Relaxed structures: amorphous SiO2/HfO2 with an oxide layer of 50% Ac and 50% Al

Each slab has the added oxide between SiO2 below and HfO2 above. Learned potentials melted, quenched and relaxed it. DFT then relaxed only its middle, for up to 12 steps.

A slab (Ac4Al4Hf24O108Si24), relaxed in r2SCAN:
164
Lattice="10.5 0 0 0 10.5 0 0 0 29" pbc="T T F"
O 8.038 7.598 5.169
O 9.515 9.741 5.192
O 1.297 8.131 5.255
O 1.598 0.231 5.419
O 1.614 5.299 5.372
O 8.597 4.931 5.555
O 6.602 9.758 5.648
O 2.584 2.646 5.669
Si 8.099 9.102 5.799
Si 0.568 9.525 5.752
O 4.185 0.449 6.13
Si 8.619 6.443 6.133
Si 1.216 6.733 6.096
O 0.085 3.268 6.167
Si 1.607 3.85 6.177
Si 2.69 1.112 6.252
O 10.165 6.702 6.535
Si 9.147 3.828 6.631
O 7.977 2.748 6.796
Si 5.559 10.349 6.788
O 2.138 6.81 7.431
O 8.351 9.051 7.411
O 0.426 9.484 7.379
O 6.371 1.012 7.535
O 7.773 6.522 7.506
O 2.039 4.202 7.695
O 2.243 1.185 7.821
O 9.152 0.88 7.996
Si 7.746 1.691 7.992
O 5.19 9.317 8.02
O 9.245 4.48 8.139
Si 9.56 9.828 8.166
Si 2.451 5.575 8.443
Si 8.066 5.465 8.687
O 4.051 5.562 8.689
O 6.657 4.666 8.766
Si 2.448 0.821 9.369
O 7.61 2.233 9.498
Si 5.215 4.784 9.546
O 2.084 9.755 9.535
Si 5.27 9.855 9.584
O 9.82 9.664 9.735
O 4.197 0.755 9.815
O 4.566 3.323 9.92
O 1.741 5.381 9.901
O 0.674 7.6 9.956
O 6.732 10.383 10.018
O 8.524 6 10.113
Si 0.767 9.16 10.268
O 1.738 1.789 10.355
O 4.775 8.775 10.675
Si 7.367 1.247 10.764
Si 4.553 2.115 10.986
O 5.534 5.499 10.962
Si 1.155 6.436 10.975
O 6.077 1.891 11.547
Si 8.948 5.286 11.545
O 9.205 3.741 11.638
O 8.588 0.927 11.716
O 0.883 9.524 11.832
O 10.38 6.02 11.894
O 2.269 7.018 11.959
O 3.68 1.964 12.288
Si 5.019 8.745 12.315
Ac 0.433 2.217 12.389
Si 6.098 5.815 12.441
O 7.723 5.826 12.505
O 5.572 7.308 12.809
Al 2.01 8.518 12.755
O 6.066 9.861 12.763
O 3.639 9.054 13.135
Ac 8.508 9.605 13.351
O 5.469 4.797 13.53
Ac 5.045 1.159 14.243
O 0.004 0.44 14.293
O 1.382 3.321 14.286
O 1.119 8.562 14.25
O 7.413 0.501 14.904
O 1.73 6.266 14.983
O 8.734 7.789 14.996
Si 5.479 4.777 15.189
Si 0.935 9.964 15.158
O 2.494 10.447 15.421
O 5.854 3.247 15.58
Hf 1.848 4.4 15.733
O 6.391 6.026 15.668
O 3.958 5.085 15.777
Hf 0.037 7.256 15.773
Ac 3.576 7.593 15.789
O 5.626 8.797 16.137
O 10.436 5.173 16.211
O 3.488 2.377 16.289
O 0.356 9.188 16.447
Al 7.459 0.486 16.616
Hf 7.345 7.585 16.591
Al 2.647 0.972 16.851
O 5.747 0.78 17.148
O 1.091 1.215 17.543
Hf 5.109 2.63 17.532
O 9.134 6.994 17.468
O 8.32 1.625 17.633
O 1.43 6.923 17.661
O 7.593 9.547 17.655
O 1.281 3.909 17.906
O 6.099 4.273 18.09
O 3.325 0.105 18.248
Hf 10.384 5.59 18.18
O 6.117 7.244 18.18
Hf 5.349 9.362 18.194
O 3.75 8.116 18.3
Hf 10.077 2.26 18.466
O 9.111 4.148 18.604
Al 5.476 5.778 18.869
O 3.831 2.755 19.006
O 10.005 0.207 19.188
O 3.739 5.586 19.322
Hf 1.58 0.251 19.402
Hf 2.392 7.253 19.433
Hf 7.968 0.394 19.594
Hf 2.461 3.911 19.607
Hf 7.467 3.68 19.659
O 6.428 1.962 19.805
O 6.305 9.556 19.924
O 1.188 2.203 20.028
O 1.082 5.62 19.978
O 1.375 8.901 20.029
O 8.903 2.185 20.118
O 6.523 5.428 20.191
O 2.382 0.327 21.703
O 7.632 0.326 21.707
O 2.38 3.827 21.705
O 7.632 3.826 21.709
O 2.382 7.326 21.702
O 7.634 7.325 21.708
O 5.104 0.327 21.9
O 10.354 0.326 21.896
O 5.102 3.824 21.899
O 10.352 3.827 21.9
O 5.106 7.325 21.899
O 10.353 7.327 21.899
Hf 0.968 2.078 22.187
Hf 6.22 2.077 22.192
Hf 0.967 5.578 22.186
Hf 6.219 5.574 22.19
Hf 0.969 9.076 22.184
Hf 6.22 9.076 22.189
Hf 3.632 0.325 23.289
Hf 8.885 0.325 23.291
Hf 3.631 3.824 23.29
Hf 8.882 3.826 23.294
Hf 3.632 7.325 23.287
Hf 8.883 7.326 23.292
O 2.337 2.078 23.662
O 4.779 2.075 23.717
O 7.588 2.078 23.667
O 10.03 2.075 23.713
O 2.336 5.581 23.66
O 4.777 5.574 23.712
O 7.587 5.577 23.666
O 10.029 5.577 23.714
O 2.338 9.079 23.659
O 4.779 9.075 23.712
O 7.588 9.079 23.665
O 10.031 9.076 23.712

A slab (Ac4Al4Hf24O108Si24), relaxed in r2SCAN:
164
Lattice="10.5 0 0 0 10.5 0 0 0 29" pbc="T T F"
O 6.117 7.909 5.141
O 3.55 8.438 5.079
O 8.722 7.001 5.312
O 0.806 8.001 5.274
O 2.307 5.9 5.521
O 5.354 0.035 5.738
Si 2.321 7.546 5.701
O 6.654 5.325 5.782
Si 4.986 8.916 5.766
Si 7.18 6.887 5.871
O 6.625 2.439 6.143
Si 10.06 7.42 6.178
O 7.717 10.283 6.607
Si 6.469 0.862 6.663
O 0.992 3.598 6.714
Si 6.401 3.985 6.724
Si 1.484 5.181 6.769
O 0.138 6.085 6.939
O 9.618 8.591 7.23
O 4.889 4.062 7.294
O 2.421 7.739 7.316
O 7.299 7.582 7.357
O 4.834 8.659 7.372
Si 8.091 9.01 7.594
O 7.447 4.266 7.923
Si 1.266 2.675 8.049
O 2.571 5.163 7.995
O 0.709 1.144 8.162
O 2.889 2.609 8.24
Si 3.432 8.661 8.166
O 2.777 10.134 8.159
O 6.251 1.048 8.288
Si 3.678 4.028 8.36
O 7.909 9.571 9.084
Si 1.684 0.226 9.22
O 0.788 3.421 9.39
Si 6.754 0.108 9.518
Si 7.713 4.63 9.515
O 3.542 8.171 9.687
O 4.08 4.474 9.822
O 8.303 6.117 9.857
O 8.812 3.578 10.052
O 5.628 6.88 10.169
O 0.904 9.675 10.154
O 5.59 9.667 10.159
O 2.567 1.064 10.322
Si 10.313 3.908 10.538
O 6.428 4.49 10.513
Si 4.901 8.274 10.545
O 7.23 1.151 10.623
Si 5.097 5.408 10.636
O 0.087 5.471 10.8
Si 9.328 6.457 11.1
O 9.796 7.968 11.069
O 4.819 2.013 11.546
Si 0.639 8.79 11.553
Si 3.308 1.333 11.713
O 1.849 7.747 11.847
Si 6.356 1.511 11.928
O 0.037 3.207 11.981
O 4.222 5.67 11.985
O 4.59 8.28 12.163
O 2.523 2.555 12.446
O 8.717 6.06 12.569
Al 3.221 7.063 12.604
O 3.441 0.118 12.735
O 7.099 2.724 12.681
O 6.228 0.222 12.854
O 0.258 9.584 12.895
Si 1.197 3.221 13.098
Al 4.856 9.755 13.251
Ac 4.526 3.909 13.807
O 1.825 4.515 13.808
Si 8.995 6.043 14.192
O 0.473 2.311 14.265
O 3.116 6.784 14.321
Hf 8.095 2.65 14.384
O 5.936 5.639 14.405
O 0.041 6.402 14.55
O 8.648 4.571 14.809
O 8.159 7.331 14.846
O 5.293 9.119 14.785
O 8.522 0.867 15.071
Ac 10.032 9.37 15.139
Hf 6.123 7.358 15.168
O 6.395 2.732 15.288
O 2.908 2.095 15.372
Hf 1.781 5.936 15.449
Si 1.305 2.264 15.671
O 3.923 4.458 16.162
O 1.087 3.743 16.424
O 0.854 0.947 16.498
O 1.232 7.683 16.457
Al 3.722 2.84 16.731
Ac 6.743 0.543 16.909
O 5.628 6.986 16.974
Ac 6.417 4.427 17.194
O 8.537 9.396 17.521
O 5.056 2.223 17.652
O 7.964 2.519 17.796
O 2.683 2.492 18.128
O 2.199 5.873 18.147
O 7.614 6.287 18.18
O 2.873 9.532 18.193
Hf 1.42 7.928 18.437
O 5.911 9.295 18.424
Hf 1.558 0.674 18.461
Hf 1.248 4.007 18.506
Al 6.398 7.59 18.519
O 9.934 4.538 18.894
O 0.37 9.723 18.97
O 0.298 2.17 19.084
O 4.898 4.322 19.327
O 10.184 7.393 19.282
Hf 8.931 9.346 19.427
Hf 8.853 2.578 19.512
O 5.026 7.354 19.645
Hf 4.18 2.364 19.683
Hf 3.697 5.871 19.697
Hf 8.808 5.986 19.679
Hf 4.306 9.447 19.661
O 5.197 0.745 19.941
O 8.205 0.679 19.978
O 2.653 0.829 20.14
O 2.55 7.686 20.125
O 7.678 7.829 20.098
O 2.412 4.184 20.167
O 7.766 4.199 20.172
O 3.744 2.473 21.782
O 8.993 2.47 21.78
O 3.744 5.962 21.78
O 8.993 5.967 21.78
O 3.747 9.463 21.776
O 8.999 9.465 21.78
O 1.214 2.466 21.971
O 6.464 2.467 21.974
O 1.215 5.965 21.971
O 6.465 5.965 21.977
O 1.219 9.466 21.979
O 6.47 9.464 21.969
Hf 2.331 0.717 22.261
Hf 7.582 0.717 22.256
Hf 2.334 4.216 22.263
Hf 7.583 4.216 22.263
Hf 2.334 7.714 22.258
Hf 7.585 7.715 22.262
Hf 4.996 2.466 23.367
Hf 10.245 2.466 23.365
Hf 4.996 5.964 23.368
Hf 10.247 5.965 23.366
Hf 4.999 9.463 23.36
Hf 10.246 9.465 23.367
O 3.699 0.718 23.732
O 8.947 0.719 23.733
O 3.7 4.223 23.741
O 8.951 4.223 23.738
O 3.703 7.716 23.731
O 8.953 7.718 23.737
O 0.89 0.717 23.79
O 6.141 0.713 23.782
O 0.894 4.213 23.788
O 6.144 4.212 23.792
O 0.896 7.713 23.788
O 6.146 7.717 23.789

A slab (Ac4Al4Hf24O108Si24), relaxed in r2SCAN:
164
Lattice="10.5 0 0 0 10.5 0 0 0 29" pbc="T T F"
O 10.174 3.996 5.124
O 0.719 6.55 5.191
O 10.313 9.225 5.284
O 7.575 3.194 5.426
O 9.475 1.37 5.515
O 2.319 4.42 5.502
O 6.128 1.006 5.601
Si 9.132 2.937 5.832
O 4.923 3.544 5.776
Si 0.816 5 5.756
Si 0.765 8.012 5.895
O 4.152 6.164 6.044
O 2.261 8.677 5.955
Si 6.217 2.586 6.103
Si 10.264 0.127 6.168
O 5.412 8.695 6.178
Si 3.755 4.588 6.275
O 3.888 0.28 6.355
O 1.303 0.606 6.385
Si 5.433 10.312 6.496
Si 2.505 10.096 6.757
Si 4.936 7.294 6.921
O 9.269 3.171 7.436
O 0.504 5.069 7.354
O 6.242 6.45 7.368
O 0.287 7.834 7.439
O 9.679 10.195 7.631
O 6.409 2.52 7.728
O 3.454 4.271 7.839
O 8.171 8.088 7.789
O 6.099 10.469 7.979
Si 9.75 4.507 8.221
O 4.032 7.667 8.225
Si 9.619 8.668 8.189
O 8.523 5.543 8.348
O 2.544 9.824 8.35
Si 7.463 6.754 8.361
Si 6.594 1.3 8.789
Si 3.493 4.634 9.432
O 10.181 3.93 9.672
O 7.912 1.37 9.768
Si 3.844 7.682 9.792
O 9.602 8.423 9.785
O 5.409 1.456 9.896
O 6.998 6.762 9.912
Si 2.248 10.11 9.893
O 4.842 4.01 10.042
O 2.174 4.023 10.066
O 3.481 6.145 10.063
O 2.911 0.969 10.301
O 2.739 8.639 10.485
O 0.744 10.145 10.46
O 5.104 8.332 10.579
Si 5.185 2.686 10.9
Si 0.789 3.868 10.854
Si 10.351 8.972 11.115
Si 6.329 7.452 11.208
Si 7.853 1.798 11.392
O 6.678 2.972 11.555
O 1.189 2.604 11.849
O 0.623 7.707 11.781
Al 2.687 1.566 11.906
O 0.271 5.031 11.867
O 7.334 8.45 11.924
O 9.15 2.396 12.068
O 4.163 2.511 12.121
O 7.278 0.54 12.263
O 5.59 6.551 12.302
O 9.5 9.68 12.271
Si 0.435 6.399 12.749
Si 7.96 9.661 12.805
O 2.574 0.109 12.879
Ac 3.546 8.262 13.191
O 1.982 6.265 13.353
Hf 10.426 2.688 13.679
Ac 6.068 4.637 13.693
O 9.783 6.568 13.819
O 1.356 3.892 14.347
O 7.797 9.423 14.367
O 0.498 1.087 14.524
O 3.892 4.892 14.512
Al 1.946 0.132 14.554
Si 2.32 5.144 14.605
O 1.707 8.859 14.829
O 8.935 3.299 14.864
O 6.649 6.456 15.276
O 3.392 0.446 15.435
O 4.121 7.799 15.585
Ac 8.72 7.629 15.697
O 6.24 3.501 15.806
O 1.869 5.963 15.921
Al 5.432 6.939 16.418
Hf 2.168 7.831 16.464
Hf 8.124 3.22 16.609
Ac 4.962 10.431 16.899
O 0.321 8.169 17.289
O 8.009 4.995 17.446
Hf 5.294 3.537 17.533
O 4.947 5.56 17.511
O 6.03 8.214 17.535
O 6.609 1.875 17.559
O 3.788 2.315 17.921
O 3.146 8.988 17.86
O 8.4 9.15 18.06
O 9.009 2.277 18.163
O 2.626 5.991 18.621
O 10.034 5.74 18.898
Hf 10.139 8.843 19
O 6.35 3.76 19.29
Hf 6.992 8.622 19.327
O 0.958 10.323 19.261
Hf 8.108 5.427 19.404
O 6.342 0.045 19.508
Hf 7.305 1.782 19.505
O 1.027 3.148 19.512
Hf 4.498 5.873 19.492
Hf 2.799 2.307 19.643
O 6.399 6.62 19.575
Al 9.973 2.361 19.657
Hf 2.565 9.216 19.724
Hf 1.181 5.719 19.837
O 1.072 7.717 20.023
O 8.717 7.599 20.119
O 3.521 0.484 20.172
O 9.06 0.853 20.191
O 3.716 4.025 20.182
O 3.905 7.612 20.249
O 8.919 3.732 20.258
O 2.366 2.228 21.827
O 7.616 2.231 21.831
O 2.357 5.714 21.83
O 7.607 5.715 21.831
O 2.364 9.218 21.828
O 7.616 9.218 21.829
O 4.891 2.224 22.024
O 10.14 2.22 22.021
O 4.883 5.723 22.03
O 10.134 5.717 22.026
O 4.886 9.219 22.025
O 10.14 9.215 22.018
Hf 3.776 0.473 22.313
Hf 9.027 0.467 22.311
Hf 3.77 3.971 22.316
Hf 9.017 3.967 22.317
Hf 3.77 7.47 22.317
Hf 9.022 7.466 22.314
Hf 1.107 2.22 23.409
Hf 6.358 2.223 23.414
Hf 1.103 5.715 23.413
Hf 6.354 5.72 23.417
Hf 1.106 9.215 23.409
Hf 6.356 9.22 23.411
O 2.398 0.471 23.778
O 5.21 0.471 23.839
O 7.65 0.472 23.778
O 10.459 0.465 23.836
O 2.394 3.969 23.787
O 5.203 3.971 23.846
O 7.644 3.971 23.792
O 10.452 3.967 23.843
O 2.394 7.468 23.784
O 5.205 7.475 23.847
O 7.646 7.468 23.782
O 10.455 7.468 23.842

A slab (Ac4Al4Hf24O108Si24), relaxed in r2SCAN:
164
Lattice="10.5 0 0 0 10.5 0 0 0 29" pbc="T T F"
O 3.506 0.895 5.079
O 6.03 0.002 5.206
O 0.724 1.404 5.229
O 8.492 1.073 5.307
O 3.828 8.836 5.518
Si 4.524 10.298 5.742
Si 2.151 1.126 5.962
Si 9.848 1.529 6.086
O 7.426 4.479 6.135
O 1.508 7.546 6.079
Si 7.138 0.727 6.152
O 4.62 3.964 6.191
O 1.972 4.996 6.288
O 9.909 5.659 6.369
O 9.697 3.078 6.493
Si 2.565 8.672 6.562
O 6.497 2.115 6.722
O 1.912 10.171 6.684
Si 6.124 3.7 6.794
Si 8.919 4.444 6.841
Si 0.924 6.165 6.753
O 2.488 2.455 6.858
Si 3.104 3.962 6.858
O 7.571 10.186 7.335
O 4.598 0.019 7.38
O 9.974 0.565 7.399
O 3.237 8.404 8.036
Si 8.942 10.105 8.217
O 6.092 4.233 8.337
O 3.309 4.565 8.323
O 0.801 6.593 8.322
O 8.658 4.427 8.459
O 9.435 8.549 8.452
Si 4.135 9.627 8.665
Si 4.688 4.571 9.161
O 3.023 0.149 9.298
Si 10.305 7.413 9.281
O 8.849 0.373 9.631
O 4.723 6.032 9.845
O 5.232 9.383 9.872
Si 8.459 4.995 9.976
O 9.369 6.342 10.065
O 4.544 3.43 10.269
O 0.765 8.123 10.339
O 7.058 5.516 10.622
Si 2.85 0.573 10.826
O 8.744 3.728 10.948
Si 5.678 6.154 11.146
Si 8.781 0.067 11.208
O 1.833 1.732 11.21
O 4.328 1.099 11.334
O 7.548 9.521 11.326
Si 5.95 9.22 11.392
Si 4.832 2.599 11.595
O 2.402 9.693 11.607
O 5.819 7.64 11.654
Si 0.945 8.936 11.712
O 10.12 9.897 11.806
O 6.37 2.749 11.99
O 8.531 1.388 12.076
Si 7.995 2.907 12.142
O 5.005 5.367 12.386
O 3.777 3.16 12.788
O 5.48 9.889 12.794
Al 2.058 2.158 12.886
O 1.018 8.104 13.056
O 2.409 5.439 13.23
Si 3.892 4.757 13.384
O 0.969 3.32 13.456
O 8.29 3.59 13.542
O 2.329 0.815 13.904
Si 1.189 4.72 14.18
O 10.136 5.305 14.334
Ac 3.152 8.881 14.307
Ac 9.408 7.95 14.418
O 6.947 8.13 14.631
Hf 6.509 10.136 14.614
Si 8.737 4.483 14.821
O 4.379 4.796 14.894
O 7.71 5.691 15.049
O 8.569 10.198 14.958
O 6.8 1.471 15.364
Al 1.794 1.031 15.603
O 1.851 4.771 15.618
Al 6.564 6.822 15.771
O 5.004 9.703 15.794
O 0.209 1.74 15.871
O 1.634 9.809 15.918
O 2.297 7.267 15.98
O 8.823 3.506 16.103
Al 3.362 5.809 16.134
O 4.829 6.992 16.163
Hf 8.821 1.236 16.255
O 3.015 2.049 16.316
O 9.882 7.976 16.621
Ac 5.231 2.842 16.829
O 7.045 7.408 17.367
Hf 1.35 8.397 17.372
Hf 5.136 8.59 17.646
O 9.571 10.467 17.647
Ac 1.387 3.442 17.694
O 3.548 4.882 17.655
O 6.783 4.725 17.852
O 6.762 9.801 17.949
O 7.481 1.937 18.01
O 3.27 9.303 18.03
O 10.016 5.178 18.055
Hf 8.584 8.618 18.178
Hf 8.532 3.762 18.293
O 1.734 1.321 18.704
O 1.889 6.92 18.72
O 4.842 1.585 18.906
O 9.885 2.4 18.967
O 10.466 8.358 18.97
O 4.942 7.125 19.086
Hf 6.67 5.962 19.429
Hf 3.269 0.283 19.455
Hf 10.424 0.538 19.456
Hf 6.609 0.639 19.454
Hf 3.394 5.779 19.5
Hf 10.479 6.358 19.558
O 8.414 7.116 19.563
O 8.481 10.103 19.941
O 8.276 4.575 20.046
O 5.066 4.71 20.039
O 1.567 4.776 19.984
O 5.104 9.808 19.983
O 1.548 9.877 20.113
O 3.272 0.628 21.637
O 6.776 0.629 21.639
O 10.277 0.63 21.633
O 3.264 5.88 21.63
O 6.768 5.879 21.626
O 10.278 5.879 21.63
O 3.275 3.352 21.83
O 6.779 3.354 21.827
O 10.278 3.353 21.832
O 3.271 8.604 21.831
O 6.773 8.603 21.822
O 10.271 8.604 21.825
Hf 1.526 4.47 22.118
Hf 5.025 4.469 22.111
Hf 8.529 4.468 22.114
Hf 1.521 9.721 22.118
Hf 5.023 9.721 22.121
Hf 8.524 9.721 22.117
Hf 3.277 1.883 23.221
Hf 6.778 1.886 23.221
Hf 10.277 1.882 23.221
Hf 3.269 7.131 23.215
Hf 6.77 7.133 23.21
Hf 10.271 7.135 23.215
O 1.524 0.59 23.593
O 5.026 0.591 23.594
O 8.531 0.59 23.591
O 1.528 3.033 23.648
O 5.029 3.033 23.641
O 8.527 3.033 23.648
O 1.522 5.841 23.592
O 5.019 5.84 23.58
O 8.522 5.843 23.581
O 1.518 8.283 23.645
O 5.023 8.28 23.643
O 8.519 8.283 23.642

A slab (Ac4Al4Hf24O108Si24), relaxed in r2SCAN:
164
Lattice="10.5 0 0 0 10.5 0 0 0 29" pbc="T T F"
O 4.682 3.587 5.169
O 5.248 6.187 5.247
O 3.889 1.062 5.253
O 7.399 4.626 5.281
O 4.439 8.883 5.343
O 2.062 2.992 5.606
O 0.279 1.008 5.686
Si 5.783 4.693 5.664
Si 3.622 2.554 5.892
O 9.86 3.636 5.857
O 8.658 9.953 5.942
O 9.553 6.292 6.015
Si 5.192 7.603 6.041
Si 4.602 10.347 6.05
O 6.201 0.14 6.218
Si 0.587 2.57 6.178
Si 8.778 4.847 6.181
O 6.732 8.081 6.318
O 0.325 8.695 6.453
Si 10.162 10.208 6.483
Si 7.301 9.563 6.721
Si 10.303 7.266 7.106
O 5.727 4.439 7.257
O 4.367 7.405 7.412
O 3.867 2.398 7.512
O 4.069 10.345 7.596
O 8.222 4.952 7.728
O 1.017 6.368 7.722
O 0.714 2.523 7.793
O 10.142 0.188 8.037
O 7.586 9.566 8.323
Si 6.739 4.906 8.414
O 9.318 7.638 8.351
Si 4.22 1.172 8.538
Si 10.347 1.604 8.804
Si 4.479 6.776 8.885
O 8.965 2.377 9
O 5.897 6.072 9.077
O 3.211 5.796 9.187
Si 1.619 6.21 9.212
O 5.622 1.343 9.318
Si 8.365 8.546 9.311
O 3.122 1.455 9.694
O 6.963 3.909 9.677
O 1.523 7.705 9.779
O 4.573 8.012 9.949
O 0.589 1.323 10.201
O 0.948 5.114 10.233
O 7.18 7.844 10.173
Si 8.195 3.029 10.257
O 9.25 9.129 10.517
Si 2.055 0.939 10.816
Si 6.097 1.113 10.869
Si 5.852 8.428 10.894
O 2.399 9.873 10.889
O 7.574 1.762 11.047
O 9.211 3.944 11.124
O 6.009 10.024 11.095
Si 1.867 8.4 11.185
O 9.492 6.572 11.27
Si 10.245 5.163 11.428
Si 9.498 8.136 11.822
O 5.218 1.889 12.011
Ac 2.903 4 12.141
O 0.548 8.525 12.114
O 2.225 1.697 12.21
O 2.75 7.523 12.182
O 5.664 7.772 12.338
O 0.579 4.944 12.788
O 8.693 8.314 13.145
O 4.283 5.673 13.325
Si 4.82 7.203 13.577
Si 5.436 1.869 13.679
Al 2.113 8.112 13.808
O 6.988 2.073 14.086
O 4.687 3.256 14.147
O 4.658 0.626 14.307
O 2.036 3.555 14.323
O 3.809 8.247 14.315
O 1.398 9.602 14.35
O 1.071 6.954 14.576
Hf 0.846 4.989 14.875
O 5.762 6.835 14.864
Ac 2.219 1.161 14.963
O 9.613 4.056 15.226
Hf 4.903 4.951 15.204
Ac 9.746 8.809 15.242
O 7.507 9.939 15.174
Hf 7.817 1.246 15.685
O 9.86 0.935 15.845
O 3.072 5.481 15.849
O 6.799 4.974 16.126
Al 8.544 5.011 16.139
Ac 5.295 9.342 16.089
O 9.592 6.457 16.361
O 3.488 0.207 16.9
O 6.181 1.056 16.915
O 0.667 9.677 17.538
O 4.762 4.41 17.601
O 1.195 4.641 17.605
O 8.36 2.173 17.729
O 4.697 7.041 17.732
O 1.452 1.823 17.803
Hf 3.114 5.845 17.795
O 8.335 10.217 17.79
Hf 10.108 0.895 17.89
O 8.472 4.938 17.958
Hf 6.382 5.961 17.951
Hf 10.306 6.117 18.229
O 7.359 7.616 18.164
O 1.672 7.15 18.339
Al 2.861 0.813 18.351
Al 7.006 0.966 18.439
Hf 1.392 3.378 19.249
O 3.305 2.263 19.309
Hf 8.433 3.465 19.339
Hf 1.131 8.887 19.279
Hf 8.246 8.954 19.322
O 6.563 2.414 19.437
Hf 4.866 3.469 19.396
O 9.88 7.652 19.395
O 10.129 2.367 19.476
O 2.685 10.145 19.643
O 3.048 4.834 19.665
O 6.437 5.005 19.724
O 6.708 10.267 19.739
O 10.159 4.835 19.804
O 10.022 10.197 19.78
O 1.277 3.731 21.427
O 4.775 3.731 21.426
O 8.271 3.733 21.429
O 1.286 8.981 21.423
O 4.787 8.981 21.428
O 8.282 8.983 21.424
O 1.279 1.01 21.617
O 4.78 1.009 21.624
O 8.279 1.013 21.621
O 1.28 6.26 21.621
O 4.782 6.26 21.623
O 8.281 6.261 21.622
Hf 3.03 5.147 21.908
Hf 6.529 5.146 21.911
Hf 10.029 5.147 21.91
Hf 3.029 10.396 21.907
Hf 6.53 10.396 21.91
Hf 10.029 10.398 21.903
Hf 1.277 2.482 23.01
Hf 4.776 2.484 23.012
Hf 8.276 2.483 23.014
Hf 1.283 7.734 23.009
Hf 4.784 7.734 23.013
Hf 8.283 7.734 23.011
O 3.024 1.339 23.433
O 6.528 1.336 23.438
O 10.029 1.335 23.434
O 3.025 3.781 23.384
O 6.52 3.778 23.387
O 10.022 3.778 23.384
O 3.032 6.59 23.433
O 6.534 6.586 23.438
O 10.034 6.588 23.437
O 3.034 9.032 23.384
O 6.535 9.03 23.386
O 10.032 9.029 23.376

A slab (Ac4Al4Hf24O108Si24), relaxed in r2SCAN:
164
Lattice="10.5 0 0 0 10.5 0 0 0 29" pbc="T T F"
O 6.951 3.549 5.141
O 6.337 0.711 5.211
O 4.456 2.57 5.512
O 8.089 6.135 5.467
O 9.718 8.455 5.524
Si 6.037 2.273 5.653
O 7.079 8.586 5.693
O 1.895 8.942 5.675
O 0.237 0.528 5.818
O 2.039 2.406 6.148
Si 7.242 4.876 6.114
Si 8.378 7.651 6.059
Si 0.393 9.435 6.117
Si 6.135 9.835 6.133
O 3.613 6.975 6.203
O 4.548 9.423 6.183
O 5.799 5.492 6.507
Si 3.227 8.515 6.53
O 9.952 2.892 6.639
Si 0.662 1.818 6.724
Si 3.451 2.865 6.767
O 3.433 4.455 7.05
Si 4.321 5.8 7.073
O 6.229 2.314 7.25
O 8.01 4.345 7.458
O 8.595 7.397 7.646
O 6.647 10.227 7.63
O 0.296 9.447 7.73
Si 8.977 3.139 7.922
O 2.76 8.645 8.104
O 3.767 2.085 8.185
Si 6.831 1.205 8.251
O 0.946 1.65 8.335
O 8.358 1.677 8.353
O 4.397 6.359 8.57
Si 1.286 8.733 8.792
O 0.512 7.299 8.969
Si 9.379 7.54 9.103
O 9.923 3.467 9.254
Si 0.431 2.245 9.725
O 6.316 1.401 9.781
Si 3.392 2.004 9.826
O 6.51 6.717 9.923
Si 4.961 7.064 9.894
O 9.167 8.97 9.886
O 4.796 8.675 10.078
O 1.187 9.646 10.078
O 1.915 2.592 10.328
O 9.137 6.295 10.312
O 3.562 0.475 10.38
O 10.083 1.113 10.536
O 4.468 2.994 10.543
O 6.989 3.944 10.569
Si 10.223 9.994 10.708
Si 6.045 2.664 10.804
Al 7.374 5.602 10.868
O 3.986 6.356 11.008
Si 4.036 9.621 11.177
O 1.277 6.335 11.354
Si 10.228 6.021 11.641
O 2.777 8.577 11.698
Si 2.736 6.941 11.84
O 9.878 4.55 12.186
O 10.242 9.629 12.227
O 6.209 2.197 12.368
O 7.256 6.236 12.485
O 4.719 9.88 12.594
O 9.7 7.019 12.829
O 2.97 6.585 13.377
Si 8.185 6.954 13.539
O 3.75 2.408 13.571
Si 5.326 2.551 13.679
Al 9.93 9.077 13.796
O 8.171 8.527 13.993
O 0.728 2.571 14.145
Hf 9.88 3.926 14.127
O 5.603 4.094 14.258
Ac 3.298 9.035 14.371
Ac 3.018 4.431 14.529
O 9.847 0.057 14.739
O 0.695 8.253 14.729
O 0.665 5.192 14.901
O 8.211 6.067 14.902
O 5.827 1.762 15.059
O 8.302 3.248 15.084
Al 0.649 1.161 15.209
O 2.352 0.658 15.585
Ac 7.431 10.397 15.599
Hf 6.635 3.667 16.006
O 3.021 6.968 16.038
O 4.852 10.005 16.044
Hf 0.893 6.844 16.053
Hf 4.03 1.206 16.587
O 10.341 1.794 16.605
O 4.353 3.392 16.616
Al 8.175 6.473 16.625
O 7.917 8.159 17.02
O 9.796 6.124 17.14
O 6.93 2.319 17.426
O 7.035 5.277 17.367
O 1.274 7.966 17.687
O 8.501 0.171 17.848
O 2.045 5.278 17.794
Si 9.777 1.179 17.951
O 2.657 2.049 18.037
Hf 3.174 7.077 18.054
Hf 3.468 3.915 18.438
O 0.414 0.172 18.633
O 4.988 0.809 18.644
O 4.544 5.792 18.745
O 5.978 8.466 18.792
O 3.392 8.914 18.797
Hf 8.009 8.801 18.926
O 9.97 2.397 19.052
Hf 6.583 1.992 19.322
Hf 6.398 5.3 19.448
Ac 10.492 5.531 19.391
O 5.16 3.472 19.454
O 9.832 8.15 19.461
Hf 1.192 8.934 19.464
Hf 1.379 1.797 19.58
Hf 4.939 9.664 19.773
O 2.128 3.655 20.03
O 7.596 3.742 20.007
O 7.593 6.865 19.961
O 2.037 7.075 20.009
O 7.177 0.063 20.051
O 2.351 0.137 20.176
O 0.924 1.892 21.683
O 6.172 1.893 21.69
O 0.924 5.393 21.685
O 6.173 5.392 21.691
O 0.924 8.892 21.685
O 6.174 8.891 21.69
O 3.451 1.887 21.885
O 8.699 1.887 21.886
O 3.451 5.388 21.884
O 8.7 5.388 21.885
O 3.452 8.888 21.882
O 8.702 8.887 21.886
Hf 2.339 0.137 22.169
Hf 7.588 0.136 22.174
Hf 2.339 3.637 22.168
Hf 7.587 3.638 22.174
Hf 2.338 7.137 22.168
Hf 7.588 7.137 22.174
Hf 4.924 1.886 23.275
Hf 10.176 1.887 23.269
Hf 4.923 5.387 23.274
Hf 10.175 5.387 23.27
Hf 4.923 8.886 23.273
Hf 10.176 8.886 23.272
O 0.971 0.141 23.642
O 6.219 0.139 23.646
O 0.971 3.639 23.64
O 6.22 3.639 23.648
O 0.972 7.14 23.642
O 6.219 7.14 23.648
O 3.779 0.137 23.697
O 9.031 0.137 23.697
O 3.778 3.638 23.696
O 9.031 3.638 23.696
O 3.778 7.137 23.695
O 9.03 7.136 23.699
